Relaxed point defects in Se2ZnMg (P-4m2)

Each is one defect in a periodic cell, named by the atoms that it adds and removes. Nearby atoms may have rearranged, and its site needn't be the most stable one. Unless it was free, the lattice is the bulk crystal's, which may come from another functional.

Zn in place of one Se atom (Mg32Se63Zn33, charge +3, atomic moments summing to 0.5 μB), relaxed in r2SCAN:
128
Lattice="8.1854 8.1854 0 -8.1854 8.1854 0 0 0 23.3498" pbc="T T T"
Se 0 4.083 -0.002
Zn -3.923 6.143 1.237
Zn 3.922 6.143 1.236
Zn 0.001 14.317 1.164
Zn 0 2.02 1.304
Zn -4.083 10.239 1.338
Zn 0 10.193 1.334
Zn 4.082 10.239 1.338
Zn -0.001 6.117 1.358
Se -2.029 2.048 2.747
Se 2.029 2.048 2.747
Se -2.046 10.192 2.737
Se 2.046 10.192 2.737
Se -2.039 6.125 2.782
Se 2.038 6.126 2.782
Se -2.003 14.277 2.75
Se 2.003 14.276 2.751
Zn -5.717 8.195 3.884
Zn 5.717 8.195 3.885
Zn -2.013 8.175 4.14
Zn 2.013 8.175 4.14
Zn -2.164 12.157 4.127
Zn 2.163 12.156 4.128
Zn -2.066 4.084 4.151
Zn 2.066 4.085 4.151
Zn -0.001 14.696 4.333
Se 0 4.086 5.514
Se 0 8.227 5.534
Se -0.001 12.331 5.461
Se -4.075 4.082 5.552
Se 4.075 4.082 5.552
Se -4.05 8.167 5.571
Se 4.05 8.167 5.571
Mg -4.064 6.109 7.115
Mg 4.063 6.109 7.115
Mg 0 6.178 7.071
Mg -4.081 10.236 7.104
Mg 0 10.194 7.149
Mg 4.08 10.236 7.104
Mg 0 2.492 7.439
Mg -0.001 14.056 7.371
Se -2.026 6.13 8.607
Se 2.025 6.129 8.607
Se -6.095 6.161 8.643
Se 6.094 6.161 8.643
Se -2.046 10.258 8.612
Se 2.046 10.258 8.612
Se -6.092 10.217 8.656
Se 6.091 10.217 8.656
Mg -2.071 4.118 10.221
Mg 2.07 4.118 10.221
Mg -6.137 8.188 10.25
Mg -2.038 8.187 10.173
Mg 2.037 8.187 10.173
Mg 6.136 8.189 10.25
Mg -2.062 12.274 10.22
Mg 2.061 12.273 10.22
Se 0 0.007 11.715
Se -4.097 4.107 11.719
Se -0.001 4.095 11.68
Se 4.096 4.107 11.72
Se -4.07 8.195 11.694
Se 0 8.198 11.676
Se 4.069 8.195 11.694
Se 0 12.295 11.686
Mg 0 6.153 13.229
Mg 0 10.238 13.234
Mg 0 2.066 13.255
Mg -4.088 6.16 13.26
Mg 4.087 6.16 13.26
Mg -4.087 10.235 13.256
Mg 4.086 10.235 13.255
Mg 0 14.326 13.261
Se -2.049 2.057 14.763
Se 2.048 2.057 14.763
Se -6.137 6.153 14.767
Se -2.036 6.151 14.76
Se 2.035 6.151 14.76
Se 6.137 6.153 14.767
Se -2.038 10.242 14.761
Se 2.037 10.242 14.761
Mg -2.044 4.106 16.288
Mg 2.044 4.106 16.288
Mg -6.139 8.2 16.294
Mg -2.04 8.197 16.289
Mg 2.04 8.197 16.289
Mg 6.14 8.2 16.294
Mg -2.047 12.288 16.289
Mg 2.046 12.288 16.289
Se 0 0.024 17.831
Se -4.091 4.112 17.821
Se 0 4.115 17.828
Se 4.091 4.112 17.821
Se -4.089 8.204 17.824
Se 0 8.204 17.833
Se 4.089 8.205 17.824
Se 0 12.297 17.826
Zn 0 2.074 19.185
Zn -4.076 6.159 19.177
Zn 0 6.161 19.189
Zn 4.076 6.159 19.177
Zn -4.088 10.256 19.177
Zn 0 10.256 19.184
Zn 4.089 10.256 19.177
Zn 0 14.347 19.179
Se -2.052 2.051 20.575
Se -6.131 6.142 20.567
Se -2.043 6.144 20.585
Se 2.043 6.144 20.585
Se 6.131 6.142 20.568
Se -6.132 10.237 20.574
Se -2.048 10.241 20.578
Se 2.048 10.241 20.578
Zn -2.023 4.094 21.908
Zn 2.023 4.094 21.908
Zn -6.112 8.185 21.893
Zn -2.022 8.195 21.909
Zn 2.022 8.195 21.909
Zn 6.113 8.185 21.894
Zn -2.051 12.288 21.903
Zn 2.052 12.288 21.903
Se 0 0.008 23.284
Se -4.085 8.2 23.331
Se 0 8.156 23.345
Se 4.085 8.2 23.331
Se 0 12.236 23.314
Se -4.095 12.273 23.33
Se 4.095 12.273 23.33

Zn in place of one Se atom (Mg32Se63Zn33, charge -1, atomic moments summing to 0.5 μB), relaxed in r2SCAN:
128
Lattice="8.1854 8.1854 0 -8.1854 8.1854 0 0 0 23.3498" pbc="T T T"
Se -4.08 4.117 0.002
Se 0.036 4.22 0.001
Se -3.975 8.22 0.012
Se 0.006 8.23 0.004
Se 3.995 8.174 0.054
Zn -0.678 14.414 0.816
Zn 0.088 2.167 1.36
Zn 3.984 6.143 1.441
Zn -4.177 6.184 1.403
Zn -0.04 6.219 1.407
Zn -4.086 10.264 1.392
Zn -0.008 10.266 1.399
Zn 4.103 10.263 1.393
Se 1.848 14.426 2.563
Se -2.03 2.097 2.759
Se 2.092 2.132 2.818
Se 6.033 6.146 2.8
Se -2.095 6.165 2.772
Se 1.971 6.168 2.831
Se -2.043 10.264 2.79
Se 2.04 10.291 2.769
Zn -6.165 8.175 4.049
Zn 1.987 12.441 4.019
Zn -2.089 4.118 4.146
Zn -2.072 8.204 4.147
Zn 6.134 8.236 4.119
Zn 2.04 4.132 4.215
Zn 2.03 8.247 4.154
Zn -2.063 12.303 4.173
Se -0.004 0.024 5.514
Se -4.134 8.207 5.512
Se -0.021 8.218 5.547
Se 4.085 8.233 5.533
Se 0.001 12.322 5.525
Se 4.02 12.344 5.493
Se -0.039 4.118 5.559
Se 4.093 4.133 5.593
Mg -4.106 6.174 7.049
Mg 4.066 10.299 7.031
Mg -0.014 2.056 7.056
Mg -0.008 6.168 7.071
Mg 4.099 6.198 7.079
Mg -4.112 10.238 7.062
Mg -0.007 10.276 7.055
Mg -0.003 14.362 7.052
Se 2.03 2.052 8.61
Se -6.144 6.155 8.606
Se -2.062 6.155 8.603
Se 2.043 6.158 8.61
Se 6.147 6.16 8.615
Se -2.056 10.243 8.602
Se 2.038 10.251 8.602
Se 6.114 10.251 8.59
Mg -2.047 4.104 10.131
Mg 2.049 4.103 10.135
Mg -6.136 8.193 10.142
Mg -2.046 8.198 10.139
Mg 2.047 8.204 10.137
Mg 6.139 8.208 10.137
Mg -2.045 12.289 10.137
Mg 2.049 12.293 10.137
Se 0.001 4.088 11.67
Se -4.089 8.176 11.681
Se 0.003 8.179 11.676
Se 4.093 8.18 11.676
Se -4.091 12.273 11.676
Se 0.004 12.271 11.675
Se 4.096 12.273 11.675
Se 0.003 16.362 11.674
Mg 0.004 2.037 13.204
Mg -4.082 6.127 13.221
Mg 0.01 6.13 13.213
Mg 4.101 6.132 13.216
Mg -4.086 10.224 13.215
Mg 0.018 10.224 13.213
Mg 4.104 10.224 13.213
Mg 0.025 14.314 13.215
Se -6.139 10.196 14.738
Se -2.031 10.213 14.737
Se 2.063 10.207 14.748
Se 6.151 10.212 14.742
Se -2.027 14.321 14.735
Se -2.032 6.106 14.75
Se 2.053 6.115 14.75
Se 2.065 14.279 14.764
Mg -2.023 4.06 16.303
Mg 2.031 4.053 16.283
Mg -6.138 8.153 16.292
Mg -2.026 8.163 16.278
Mg 2.078 8.163 16.296
Mg 6.167 8.169 16.296
Mg 2.109 12.23 16.324
Mg -2.002 12.269 16.266
Se -4.073 12.254 17.745
Se 0.007 4.031 17.843
Se -4.076 8.133 17.787
Se -8.171 8.173 17.832
Se 0.021 8.157 17.804
Se 4.126 8.171 17.82
Se 0.036 12.267 17.807
Se 4.152 12.184 17.866
Zn -4.063 10.211 19.137
Zn -4.076 6.084 19.204
Zn 0.004 6.1 19.2
Zn 4.092 6.098 19.161
Zn 0.05 10.217 19.193
Zn 0.036 14.313 19.229
Zn 0 2 19.31
Zn 4.23 10.144 19.338
Se -2.026 10.139 20.515
Se -6.055 10.27 20.542
Se -2.066 14.216 20.527
Se -2.03 6.071 20.58
Se 2.061 6.142 20.553
Se -6.097 6.155 20.583
Se 2.087 10.218 20.582
Se 6.233 10.026 20.794
Zn -2.069 12.163 21.886
Zn 2.075 12.291 21.946
Zn -2.009 4.007 21.982
Zn 2.072 4.104 21.954
Zn -2.001 8.127 21.951
Zn 2.021 8.177 21.96
Zn -6.025 8.261 22.024
Zn 6.19 7.639 22.422
Zn 0.197 0.214 23.347
Se 4.106 4.112 23.347
Se -0.028 12.218 23.266
